Relaxed structures from a DFT study of F on O's site in amorphous In-Ga-Zn oxide (In:Ga:Zn = 5:1:6)

They can include metastable forms and reference structures, such as a clean host or a free molecule. Learned potentials proposed many of the starting structures, and made any amorphous part.

A periodic cell (FGa6In30O89Zn36, charge +1), relaxed in r2SCAN:
162
Lattice="12.7547 0 0 0 12.7547 0 0 0 12.7547" pbc="T T T"
In 7.574 11.372 0.037
In 1.278 11.603 0.01
Zn 12.45 8.42 0.054
O 7.327 0.681 0.154
In 8.771 2.289 0.199
O 1.987 1.049 0.256
Zn 4.713 10.104 0.36
O 0.915 4.285 0.496
Zn 10.287 6.052 0.485
Zn 9.82 9.479 0.649
In 11.766 3.397 0.749
O 6.891 3.224 0.759
O 3.172 11.35 1.063
Zn 3.045 4.598 1.483
In 6.436 5.14 1.464
O 6.896 7.285 1.473
O 9.946 7.729 1.649
O 3.6 8.586 1.628
O 6.257 10.04 1.641
O 9.181 11.169 1.56
O 12.68 12.022 1.643
O 4.68 1.157 1.72
O 0.348 7.745 1.744
In 10.57 0.185 1.844
Zn 0.523 5.758 1.769
In 6.737 1.104 2.082
O 11.98 1.899 2.107
O 11.467 5.125 2.14
In 1.188 1.305 2.166
O 8.947 1.653 2.3
O 4.745 4.803 2.625
O 2.345 2.929 2.747
O 8.155 5.017 2.705
In 5.386 8.403 2.679
O 2.135 5.76 2.829
Ga 3.011 11.124 2.846
Zn 7.769 10.472 2.869
In 8.408 7.061 3.067
In 2.066 7.879 3.088
In 11.512 7.875 3.135
In 4.38 2.657 3.34
O 1.758 9.939 3.519
O 7.101 12.229 3.453
O 6.439 2.496 3.629
O 11.176 9.844 3.625
In 0.038 11.171 3.566
O 1.884 12.593 3.571
In 8.382 3.189 3.731
O 4.402 10.714 3.934
F 11.048 12.652 3.899
Ga 11.236 4.878 4
O 6.325 6.979 4.049
Zn 1.743 4.187 4.131
O 8.174 8.977 4.144
O 10.259 6.543 4.268
O 3.776 7.82 4.357
Zn 5.443 12.245 4.529
O 10.204 3.541 4.588
In 4.569 5.821 4.61
O 0.372 7.648 4.56
Zn 8.232 0.104 4.83
O 4.237 1.067 4.779
O 0.104 4.747 4.867
O 3.567 4.048 4.989
Zn 9.719 9.87 4.988
Ga 2.569 0.425 5.221
O 8.336 1.833 5.581
In 3.501 9.636 5.58
Zn 12.714 9.201 5.685
O 12.71 11.23 5.713
In 6.688 7.909 5.878
O 9.235 11.571 5.879
Zn 11.076 12.205 5.921
O 1.765 1.847 6.014
Zn 0.473 6.301 6.021
Zn 10.103 2.427 6.213
Zn 10.084 7.075 6.174
O 5.512 9.525 6.237
O 10.832 8.906 6.304
O 6.309 12.519 6.288
O 3.002 11.741 6.357
Zn 3.408 2.833 6.5
O 1.712 9.249 6.624
O 5.108 6.454 6.673
O 8.233 6.879 6.826
O 11.262 1.074 6.874
In 6.665 1.81 6.934
O 6.516 3.859 6.887
O 11.557 6.247 7.07
Zn 8.149 4.846 7.247
Zn 0.32 1.814 7.295
Zn 1.277 11.225 7.33
Zn 7.848 11.727 7.344
Zn 4.558 12.439 7.324
O 9.721 3.836 7.476
O 1.752 6.52 7.564
Zn 3.59 7.172 7.723
O 4.615 1.591 7.772
Ga 11.239 4.706 7.933
O 0.017 3.622 8.145
O 3.436 3.917 8.093
Zn 10.892 8.996 8.186
Zn 5.764 9.817 8.15
O 0.586 0.083 8.297
In 5.439 4.954 8.318
Zn 1.156 8.322 8.3
O 7.646 10.123 8.32
Zn 1.757 4.779 8.524
O 7.457 0.639 8.559
O 4.057 8.885 8.593
Zn 11.365 12.607 8.553
Zn 8.017 7.221 8.893
O 4.865 11.44 8.965
O 7.573 5.332 9.121
O 1.4 10.249 9.14
O 10.784 10.798 9.117
Ga 3.967 2.426 9.334
O 9.636 8.123 9.413
O 12.333 8.242 9.393
O 4.266 6.319 9.483
O 10.648 1.17 9.772
O 10.898 5.022 9.79
Zn 1.557 0.194 9.943
Zn 8.771 1.043 9.93
O 2.342 1.962 10.012
In 3.298 10.349 10.018
Zn 12.368 3.683 10.118
O 5.068 3.778 10.086
Zn 5 7.985 10.138
In 8.811 9.972 10.1
O 6.869 8.153 10.166
In 6.194 12.472 10.181
O 1.405 4.589 10.447
Zn 10.989 7.054 10.409
In 12.423 10.15 10.441
In 8.958 4.608 10.619
O 8.17 11.917 10.735
O 4.973 1.294 10.888
O 8.071 2.705 10.9
O 2.756 11.994 11.165
O 12.725 12.228 11.166
Ga 11.534 0.867 11.331
In 4.057 5.402 11.348
O 4.122 9.071 11.505
O 12.483 2.456 11.594
In 5.998 2.931 11.717
O 9.036 6.379 11.736
Zn 0.866 5.837 11.793
In 1.895 2.875 11.853
O 11.128 9.557 11.999
O 5.541 11.553 12.046
O 11.921 6.628 12.101
In 7.317 7.488 12.126
O 8.251 9.451 12.149
O 1.186 9.565 12.122
O 5.981 5.711 12.179
O 2.59 6.457 12.394
O 3.739 3.7 12.585
O 9.997 4.004 12.636
Zn 2.67 8.338 12.634
In 4.057 0.304 12.656
O 10.31 0.849 12.656

A periodic cell (FGa6In30O89Zn36, charge +1), relaxed in HSE06:
162
Lattice="12.7547 0 0 0 12.7547 0 0 0 12.7547" pbc="T T T"
In 7.61 11.41 0.015
In 1.289 11.599 0.01
Zn 12.47 8.42 0.054
O 7.349 0.713 0.151
In 8.789 2.312 0.205
O 1.996 1.05 0.255
Zn 4.734 10.131 0.362
O 0.913 4.293 0.493
Zn 10.308 6.066 0.472
Zn 9.821 9.485 0.639
O 6.912 3.264 0.712
In 11.782 3.402 0.752
O 3.178 11.355 1.071
Zn 3.039 4.577 1.493
In 6.432 5.146 1.461
O 6.914 7.284 1.478
O 9.172 11.187 1.542
O 12.685 12.02 1.638
O 4.704 1.184 1.685
O 9.957 7.735 1.652
O 3.586 8.559 1.657
O 6.23 10.013 1.665
In 10.575 0.202 1.829
Zn 0.523 5.758 1.775
O 0.339 7.737 1.757
In 6.746 1.108 2.07
O 12.002 1.89 2.08
O 11.471 5.113 2.142
In 1.2 1.296 2.155
O 8.953 1.67 2.287
O 4.747 4.801 2.62
O 2.351 2.911 2.749
O 8.125 5.031 2.728
In 5.382 8.369 2.656
O 2.136 5.757 2.832
Zn 7.748 10.473 2.849
Ga 2.998 11.111 2.848
In 8.412 7.069 3.056
In 2.053 7.873 3.1
In 11.51 7.877 3.138
In 4.388 2.657 3.329
O 7.088 12.239 3.438
O 1.732 9.935 3.485
In 0.035 11.171 3.549
O 6.445 2.51 3.583
O 11.192 9.837 3.637
O 1.882 12.594 3.564
In 8.379 3.196 3.715
F 11.027 12.651 3.87
Ga 11.233 4.876 3.997
O 6.288 6.985 4.043
O 4.369 10.724 3.96
Zn 1.746 4.178 4.128
O 8.182 8.971 4.11
O 10.261 6.543 4.259
O 3.739 7.808 4.384
Zn 5.434 12.249 4.523
O 10.196 3.536 4.564
In 4.538 5.823 4.593
O 0.363 7.651 4.562
Zn 8.206 0.104 4.834
O 4.235 1.073 4.755
O 0.102 4.749 4.857
O 3.575 4.046 4.981
Zn 9.708 9.858 4.984
Ga 2.575 0.429 5.207
O 8.312 1.839 5.574
In 3.497 9.63 5.583
Zn 12.701 9.217 5.666
O 12.704 11.244 5.687
In 6.642 7.849 5.889
O 9.225 11.569 5.866
Zn 11.069 12.217 5.893
O 1.777 1.843 6.012
Zn 0.458 6.302 6.025
Zn 10.088 2.426 6.197
Zn 10.076 7.076 6.168
O 10.821 8.907 6.312
O 5.492 9.472 6.258
O 6.307 12.52 6.288
O 3.005 11.754 6.351
Zn 3.413 2.84 6.503
O 1.706 9.272 6.618
O 5.101 6.414 6.671
O 8.215 6.881 6.827
O 11.252 1.069 6.867
O 6.52 3.833 6.938
In 6.674 1.797 6.959
O 11.543 6.24 7.07
Zn 0.316 1.808 7.275
Zn 8.146 4.841 7.27
Zn 1.282 11.234 7.321
Zn 7.848 11.716 7.34
Zn 4.553 12.445 7.331
O 9.727 3.841 7.454
O 1.753 6.526 7.576
Zn 3.605 7.141 7.747
O 4.623 1.592 7.78
Ga 11.236 4.701 7.93
O 0.006 3.618 8.138
O 3.442 3.91 8.109
Zn 10.882 9.018 8.195
Zn 5.744 9.808 8.158
O 0.592 0.086 8.297
In 5.446 4.933 8.342
Zn 1.173 8.337 8.3
O 7.623 10.143 8.354
Zn 1.755 4.775 8.531
O 7.455 0.633 8.569
O 4.041 8.864 8.627
Zn 11.379 12.619 8.564
Zn 8.016 7.221 8.912
O 4.852 11.432 8.972
O 7.584 5.331 9.139
O 10.784 10.805 9.134
O 1.404 10.261 9.153
Ga 3.974 2.426 9.339
O 9.633 8.133 9.427
O 12.337 8.267 9.383
O 4.295 6.293 9.501
O 10.654 1.162 9.788
O 10.887 5.019 9.783
Zn 8.776 1.044 9.937
Zn 1.559 0.194 9.953
O 2.366 1.95 10.036
In 3.291 10.342 10.03
Zn 12.355 3.669 10.112
O 5.084 3.759 10.107
In 8.801 9.97 10.102
Zn 4.992 7.975 10.165
O 6.863 8.146 10.185
In 6.191 12.448 10.171
O 1.376 4.565 10.441
Zn 11.021 7.058 10.38
In 12.423 10.156 10.447
In 8.965 4.619 10.63
O 8.164 11.918 10.728
O 4.993 1.273 10.886
O 8.1 2.715 10.899
O 2.767 11.987 11.175
O 12.733 12.228 11.176
Ga 11.542 0.866 11.343
In 4.08 5.392 11.369
O 4.135 9.098 11.518
O 12.488 2.45 11.601
In 6.04 2.877 11.695
Zn 0.881 5.834 11.779
O 9.013 6.361 11.761
In 1.891 2.879 11.851
O 11.152 9.573 12.016
O 11.932 6.638 12.084
In 7.324 7.495 12.135
O 8.247 9.469 12.146
O 1.196 9.573 12.127
O 5.574 11.58 12.066
O 5.954 5.778 12.212
O 2.597 6.478 12.336
O 3.712 3.708 12.58
O 10.023 3.998 12.635
Zn 2.694 8.345 12.645
In 4.056 0.305 12.653
O 10.306 0.851 12.653

A periodic cell (FGa6In30O89Zn36, charge -1), relaxed in r2SCAN:
162
Lattice="12.7547 0 0 0 12.7547 0 0 0 12.7547" pbc="T T T"
Zn 12.531 8.449 0.034
In 1.258 11.637 0.004
O 7.311 0.694 0.148
In 8.8 2.265 0.179
O 2.024 1.081 0.312
Zn 4.725 10.13 0.363
O 0.898 4.316 0.475
Zn 9.808 9.449 0.548
Zn 10.247 5.971 0.629
O 6.943 3.303 0.692
In 11.794 3.367 0.761
O 3.175 11.293 1.053
In 6.417 5.186 1.43
O 9.231 11.133 1.448
Zn 2.99 4.532 1.537
O 6.861 7.356 1.474
O 12.719 12.12 1.542
O 9.975 7.782 1.635
O 6.317 10.1 1.564
O 4.767 1.183 1.705
Zn 0.516 5.83 1.703
O 0.382 7.819 1.748
O 3.608 8.59 1.65
In 10.712 0.077 1.78
In 6.81 1.097 2.122
O 11.484 5.129 2.13
O 8.955 1.7 2.239
O 11.928 1.915 2.166
In 1.118 1.163 2.256
O 4.742 4.81 2.595
O 8.216 5.084 2.578
In 5.403 8.538 2.748
O 2.313 2.899 2.761
O 2.095 5.751 2.827
Zn 7.82 10.543 2.805
Ga 2.994 11.077 2.861
In 8.393 7.123 3.021
In 2.098 7.872 3.116
In 11.531 8.002 3.137
In 4.382 2.643 3.306
O 7.217 12.265 3.518
O 2.322 12.694 3.463
O 6.465 2.606 3.56
In 8.412 3.238 3.635
O 1.929 9.897 3.803
O 4.548 10.646 3.832
O 11.329 9.875 3.884
F 10.332 12.609 3.868
Ga 11.263 4.922 3.983
O 8.155 9.026 4.038
O 6.375 6.975 4.064
Zn 1.721 4.158 4.156
O 10.265 6.574 4.209
O 3.853 7.787 4.341
O 10.19 3.605 4.548
O 0.391 7.691 4.539
Zn 5.517 12.21 4.521
In 4.6 5.808 4.558
Zn 8.552 0.062 4.829
In 12.291 0.154 4.948
O 4.421 1.164 4.866
O 0.092 4.791 4.917
Zn 9.706 9.882 4.888
O 3.585 4.07 4.967
Zn 0.273 9.684 5.046
Ga 2.703 0.514 5.161
O 8.341 1.82 5.549
In 3.494 9.673 5.497
In 6.61 7.853 5.933
O 1.881 1.946 5.959
Zn 0.454 6.423 5.999
Zn 9.915 7.062 6.036
Zn 10.106 2.453 6.147
O 9.179 11.434 6.057
O 12.406 11.188 6.241
O 5.47 9.489 6.281
O 2.998 11.8 6.305
O 6.207 12.458 6.334
Zn 3.537 2.88 6.498
O 10.432 8.87 6.532
O 1.728 9.33 6.546
O 11.432 1.197 6.657
O 5.09 6.417 6.692
In 6.632 1.754 6.838
O 6.488 3.813 6.926
O 8.15 6.802 6.854
O 11.461 6.337 7.094
Zn 10.721 10.713 7.111
Zn 0.467 1.998 7.276
Zn 8.123 4.772 7.287
Zn 1.307 11.305 7.344
Zn 7.711 11.674 7.317
O 9.756 3.864 7.408
Zn 4.491 12.45 7.364
O 1.732 6.554 7.525
Zn 3.577 7.163 7.705
O 4.614 1.596 7.814
Ga 11.229 4.743 7.964
O 0.052 3.73 8.129
O 3.448 3.931 8.113
Zn 11.127 8.05 8.144
Zn 1.24 8.466 8.195
Zn 5.679 9.783 8.195
O 0.679 0.279 8.279
Zn 11.46 0.13 8.364
In 5.441 4.945 8.359
O 7.55 10.118 8.388
O 7.424 0.648 8.536
Zn 1.789 4.85 8.533
O 3.966 8.865 8.643
Zn 7.993 7.203 8.9
O 4.817 11.432 8.986
O 1.427 10.388 9.117
O 10.763 10.978 9.051
O 7.599 5.296 9.164
Ga 3.971 2.44 9.363
O 9.637 8.094 9.44
O 12.516 8.232 9.421
O 4.209 6.288 9.481
O 10.657 1.256 9.706
O 10.903 4.962 9.804
Zn 8.777 1.052 9.865
Zn 1.573 0.229 9.955
In 8.893 10.038 9.995
O 2.351 2 10.053
Zn 12.387 3.687 10.124
O 5.069 3.788 10.133
O 6.794 8.074 10.137
In 3.279 10.368 10.078
In 6.193 12.477 10.144
Zn 4.924 7.945 10.161
In 12.405 10.182 10.309
O 1.422 4.595 10.445
In 9.007 4.611 10.659
O 8.194 11.952 10.699
O 4.966 1.287 10.884
O 8.106 2.694 10.882
Zn 10.695 7.373 10.895
O 12.698 12.211 11.096
O 2.748 12.032 11.191
Ga 11.523 0.862 11.271
In 4.007 5.403 11.376
O 4.128 9.082 11.529
O 12.493 2.433 11.586
In 6.036 2.876 11.707
Zn 0.811 5.862 11.72
O 9.03 6.409 11.818
O 11.071 9.34 11.793
In 1.896 2.869 11.905
O 8.259 9.463 12.032
O 5.54 11.563 12.002
In 7.262 7.535 12.118
O 1.175 9.604 12.056
O 5.915 5.816 12.188
O 11.902 6.624 12.218
O 2.519 6.528 12.318
O 10.314 0.808 12.611
O 3.722 3.725 12.623
O 10.023 4 12.636
In 4.053 0.302 12.695
Zn 2.669 8.38 12.668
In 7.577 11.384 12.734

A periodic cell (FGa6In30O89Zn36, charge -1), relaxed in HSE06:
162
Lattice="12.7547 0 0 0 12.7547 0 0 0 12.7547" pbc="T T T"
Zn 12.554 8.452 0.039
In 1.274 11.633 -0.001
O 7.327 0.727 0.145
In 8.82 2.285 0.194
O 2.032 1.084 0.312
Zn 4.742 10.156 0.357
O 0.888 4.329 0.469
O 6.968 3.357 0.63
Zn 10.281 5.988 0.623
Zn 9.805 9.458 0.55
In 11.806 3.375 0.76
O 3.185 11.293 1.056
In 6.411 5.195 1.42
O 9.225 11.155 1.423
Zn 2.981 4.518 1.548
O 6.875 7.359 1.475
O 12.728 12.116 1.517
O 9.989 7.787 1.639
O 6.303 10.081 1.57
O 4.789 1.204 1.672
Zn 0.517 5.831 1.714
O 3.6 8.571 1.672
In 10.739 0.077 1.766
O 0.375 7.815 1.765
In 6.817 1.104 2.114
O 11.947 1.906 2.128
O 11.487 5.123 2.134
In 1.125 1.148 2.25
O 8.943 1.731 2.235
O 4.746 4.811 2.585
O 8.175 5.103 2.608
In 5.399 8.527 2.736
O 2.319 2.886 2.762
O 2.098 5.752 2.835
Zn 7.808 10.552 2.78
Ga 3.003 11.072 2.861
In 8.392 7.137 3.009
In 2.089 7.871 3.126
In 11.531 7.999 3.151
In 4.384 2.635 3.294
O 2.342 12.696 3.442
O 6.461 2.62 3.519
O 7.207 12.277 3.501
In 8.397 3.252 3.623
O 1.936 9.894 3.798
O 4.546 10.645 3.845
F 10.314 12.604 3.831
O 11.333 9.859 3.895
Ga 11.254 4.921 3.983
O 8.182 9.033 3.98
O 6.348 6.999 4.062
Zn 1.722 4.142 4.161
O 10.262 6.575 4.209
O 3.832 7.777 4.349
O 10.177 3.599 4.516
In 4.57 5.809 4.522
O 0.392 7.691 4.544
Zn 5.515 12.222 4.519
Zn 8.549 0.063 4.816
O 4.416 1.166 4.846
In 12.295 0.144 4.941
O 0.086 4.793 4.906
Zn 9.7 9.866 4.89
O 3.597 4.07 4.957
Zn 0.278 9.693 5.045
Ga 2.698 0.521 5.142
O 8.319 1.816 5.548
In 3.49 9.673 5.484
O 1.899 1.956 5.953
Zn 0.441 6.418 6.005
Zn 9.896 7.055 6.04
In 6.545 7.781 5.96
O 9.169 11.43 6.049
Zn 10.097 2.45 6.121
O 5.447 9.435 6.299
O 12.397 11.186 6.256
O 2.996 11.815 6.29
O 6.201 12.462 6.338
Zn 3.55 2.887 6.5
O 10.396 8.862 6.545
O 1.746 9.342 6.548
O 11.424 1.194 6.647
O 5.068 6.365 6.69
In 6.649 1.74 6.871
O 8.123 6.803 6.866
O 6.495 3.787 6.979
O 11.446 6.336 7.104
Zn 10.712 10.7 7.109
Zn 0.462 1.993 7.242
Zn 8.121 4.766 7.32
Zn 1.307 11.314 7.339
Zn 7.706 11.662 7.304
O 9.764 3.88 7.361
Zn 4.48 12.461 7.36
O 1.726 6.553 7.54
Zn 3.58 7.128 7.731
O 4.623 1.599 7.821
Ga 11.228 4.733 7.958
O 0.046 3.723 8.11
O 3.454 3.921 8.132
Zn 11.106 8.037 8.155
Zn 1.26 8.48 8.199
Zn 5.644 9.78 8.198
O 0.688 0.292 8.28
Zn 11.477 0.142 8.363
In 5.441 4.916 8.382
O 7.503 10.165 8.442
Zn 1.781 4.835 8.537
O 7.422 0.643 8.551
O 3.945 8.839 8.677
Zn 7.987 7.196 8.929
O 4.79 11.43 8.986
O 1.43 10.411 9.128
O 10.754 10.977 9.052
O 7.613 5.289 9.191
Ga 3.981 2.433 9.374
O 12.513 8.273 9.4
O 4.239 6.26 9.499
O 9.622 8.114 9.454
O 10.668 1.237 9.72
O 10.889 4.913 9.791
Zn 8.786 1.046 9.875
Zn 1.574 0.232 9.963
In 8.886 10.053 9.991
O 2.379 1.988 10.085
Zn 12.377 3.653 10.11
In 3.268 10.363 10.086
In 6.192 12.441 10.124
O 5.088 3.765 10.158
Zn 4.914 7.934 10.189
O 6.784 8.066 10.157
In 12.403 10.192 10.304
O 1.386 4.566 10.438
In 9.024 4.62 10.678
O 8.191 11.958 10.701
O 4.992 1.262 10.875
O 8.15 2.699 10.883
Zn 10.673 7.436 10.936
O 12.701 12.205 11.102
O 2.758 12.027 11.2
Ga 11.528 0.854 11.286
In 4.032 5.388 11.396
O 4.135 9.109 11.535
O 12.495 2.422 11.597
In 6.101 2.809 11.673
Zn 0.82 5.861 11.702
O 9.032 6.416 11.824
O 11.088 9.352 11.806
In 1.888 2.874 11.908
O 8.262 9.481 12.026
O 5.569 11.587 12.011
In 7.273 7.55 12.127
O 1.185 9.61 12.063
O 5.889 5.885 12.215
O 11.912 6.639 12.206
O 2.527 6.546 12.252
O 10.313 0.812 12.617
O 3.684 3.74 12.625
O 10.041 4.006 12.644
In 4.053 0.307 12.689
Zn 2.693 8.38 12.674
In 7.6 11.417 12.719

A periodic cell (Ga6In30O90Zn36), relaxed in r2SCAN:
162
Lattice="12.7547 0 0 0 12.7547 0 0 0 12.7547" pbc="T T T"
O 2.124 1.104 0.224
O 7.292 0.619 0.284
In 8.723 2.225 0.274
Zn 4.753 10.115 0.281
O 0.876 4.303 0.415
Zn 9.82 9.4 0.495
Zn 10.251 5.93 0.587
O 6.884 3.29 0.731
In 11.782 3.313 0.758
O 3.223 11.284 1.006
In 6.392 5.189 1.423
O 6.865 7.335 1.426
O 9.29 11.077 1.386
Zn 3.011 4.567 1.482
O 6.351 10.089 1.512
O 0.09 12.166 1.513
Zn 0.474 5.831 1.605
O 9.948 7.738 1.602
O 3.604 8.559 1.57
O 0.351 7.82 1.708
O 4.743 1.111 1.794
In 10.816 0.032 1.853
In 1.24 1.219 2.133
O 11.462 5.102 2.101
O 12.055 1.94 2.232
In 6.768 0.925 2.284
O 8.849 1.694 2.333
O 4.743 4.79 2.62
O 2.339 2.955 2.715
O 8.119 5.054 2.661
O 2.073 5.785 2.702
In 5.379 8.546 2.677
Zn 7.952 10.437 2.706
Ga 3.007 11.091 2.809
In 8.382 7.095 3.002
In 2.074 7.889 3.04
In 11.514 7.957 3.103
In 4.357 2.657 3.298
O 2.318 12.696 3.415
O 7.343 12.072 3.6
O 6.378 2.457 3.725
In 8.313 3.213 3.691
O 4.55 10.53 3.738
O 11.34 9.837 3.833
O 1.921 9.92 3.752
Ga 11.218 4.883 3.949
O 10.562 12.681 3.869
Zn 1.678 4.279 4.037
O 6.328 7.042 4.009
O 8.183 8.988 4.071
O 10.247 6.555 4.178
O 3.784 7.798 4.318
In 4.588 5.869 4.549
O 0.398 7.67 4.493
O 10.119 3.619 4.58
Zn 8.817 0.077 4.683
Zn 5.94 11.382 4.766
O 0.051 4.782 4.873
Zn 9.748 9.908 4.867
O 3.407 4.284 5.003
Zn 0.255 9.649 4.998
Ga 2.588 0.489 5.132
In 12.057 0.164 5.156
O 4.028 1.594 5.159
In 3.44 9.641 5.437
O 1.001 1.349 5.493
O 8.339 1.763 5.53
In 6.678 7.919 5.863
Zn 0.45 6.401 5.954
Zn 9.942 7.058 6.004
O 5.563 9.647 6.067
O 9.24 11.437 6.06
Zn 10.026 2.481 6.185
O 12.439 11.175 6.203
O 2.988 11.8 6.258
O 6.175 12.453 6.319
Zn 3.794 3.023 6.416
O 10.52 8.851 6.488
O 1.704 9.322 6.515
O 5.149 6.5 6.664
O 11.261 1.181 6.81
In 6.641 1.744 6.771
O 6.424 3.825 6.844
O 8.165 6.811 6.807
O 11.468 6.309 7.078
Zn 10.737 10.672 7.122
Zn 8.081 4.786 7.219
Zn 0.353 1.97 7.281
Zn 1.316 11.291 7.334
Zn 7.8 11.778 7.312
Zn 4.454 12.504 7.311
O 9.702 3.877 7.449
O 1.738 6.55 7.481
Zn 3.575 7.176 7.637
O 4.723 1.575 7.894
O 3.442 3.9 8.044
Ga 11.21 4.729 7.956
Zn 5.712 9.878 8.049
O 0.041 3.701 8.081
Zn 11.146 8.019 8.125
Zn 1.226 8.44 8.16
O 0.664 0.274 8.271
In 5.463 4.984 8.338
O 7.581 10.135 8.282
Zn 11.436 0.09 8.488
O 7.473 0.672 8.491
Zn 1.786 4.836 8.468
O 4.051 8.911 8.491
Zn 8.022 7.165 8.861
O 4.841 11.465 8.926
O 10.782 10.964 9.043
O 7.591 5.268 9.127
O 1.445 10.359 9.084
Ga 3.984 2.445 9.346
O 4.207 6.33 9.417
O 9.645 8.086 9.397
O 12.53 8.21 9.406
O 10.646 1.257 9.795
O 10.912 4.911 9.801
Zn 1.577 0.24 9.947
Zn 8.764 1.076 9.883
O 2.355 2.007 10.003
Zn 4.98 7.994 10.035
In 8.843 10.011 9.951
In 3.323 10.385 9.996
Zn 12.388 3.632 10.101
O 5.035 3.833 10.09
O 6.844 8.069 10.093
In 6.186 12.536 10.099
In 12.428 10.159 10.299
O 1.414 4.584 10.376
In 9.014 4.552 10.649
O 8.181 11.954 10.668
O 4.998 1.336 10.918
O 8.068 2.673 10.931
Zn 10.68 7.369 10.874
O 2.776 12.026 11.137
O 12.695 12.199 11.089
Ga 11.521 0.845 11.348
In 3.993 5.461 11.319
O 4.141 9.07 11.437
O 12.523 2.406 11.584
Zn 0.781 5.844 11.644
In 5.994 3.001 11.712
O 9.035 6.37 11.77
O 11.078 9.307 11.751
In 1.919 2.897 11.852
O 5.552 11.557 11.933
O 8.263 9.437 11.986
O 1.174 9.601 12.021
O 5.924 5.769 12.141
In 7.273 7.501 12.073
O 2.481 6.54 12.237
O 11.892 6.605 12.193
O 3.741 3.772 12.579
Zn 2.674 8.386 12.582
In 4.133 0.306 12.687
O 10.372 0.877 12.746
O 9.991 3.947 12.662
In 7.591 11.359 12.7
In 1.319 11.628 12.708
Zn 12.534 8.438 12.751
